Relaxed structures from a DFT study of the aqueous cleavage of the Zr-N bond of Zr(OH)3-NHZr(OH)3 (a cluster model of the oxidised surface of a nitride of Zr) by water; 3 further explicit waters, hydrolysis

They can include metastable forms and fragments. Learned potentials proposed many of the starting structures.

The reactants' complex (15 H, 1 N, 10 O and 2 Zr atoms, singlet), relaxed in B3LYP-D4 in a continuum of water:
28
pbc="F F F"
O -0.198 0.576 -2.437
Zr 0.594 1.737 -0.903
O 2.407 0.821 -1.258
O 1.198 1.868 1.09
N -1.25 1.071 0.177
Zr -1.535 -1.086 0.97
O -0.36 -1.615 -0.943
O -2.455 -0.371 2.597
O -3.159 -1.442 -0.161
O 2.241 -1.604 -0.126
O 0.565 -0.588 1.784
O 0.439 3.59 -1.594
O -1.043 -2.931 1.621
H -1.084 0.782 -2.771
H 2.686 0.74 -2.183
H 2.137 2.051 1.242
H -1.386 1.689 0.984
H 0.591 -1.797 -0.747
H -2.812 0.492 2.842
H -3.181 -1.819 -1.051
H -2.066 1.226 -0.425
H 2.441 -0.731 -0.57
H 0.834 0.373 1.652
H 3.015 -2.172 -0.247
H 0.665 4.411 -1.134
H 1.263 -1.089 1.301
H -0.202 -3.304 1.916
H -0.344 -0.88 -1.624

The products' complex (15 H, 1 N, 10 O and 2 Zr atoms, singlet), relaxed in B3LYP-D4 in a continuum of water:
28
pbc="F F F"
O 2.387 -1.615 2.034
Zr 2.064 0.26 1.333
O 0.982 1.77 0.329
O 3.815 0.669 0.39
N -0.186 -0.101 2.09
Zr -2.117 -0.216 -1.684
O -1.409 1.573 -0.477
O -2.204 -1.108 0.125
O -3.595 1.045 -2.242
O 1.401 -0.935 -0.525
O -0.204 -0.097 -2.438
O 2.444 1.263 3.038
O -2.705 -1.705 -2.812
H 1.868 -2.429 1.996
H 1.494 2.28 -0.316
H 4.06 0.455 -0.52
H -0.83 -0.512 1.396
H -0.428 1.668 -0.155
H -2.363 -2.06 0.2
H -3.747 1.908 -1.83
H -0.614 0.781 2.383
H 1.31 -1.898 -0.488
H -0.002 -0.613 -3.232
H 0.808 -0.604 -1.268
H 2.611 0.898 3.918
H -0.204 -0.714 2.909
H -2.926 -2.42 -3.417
H -1.709 2.456 -0.739
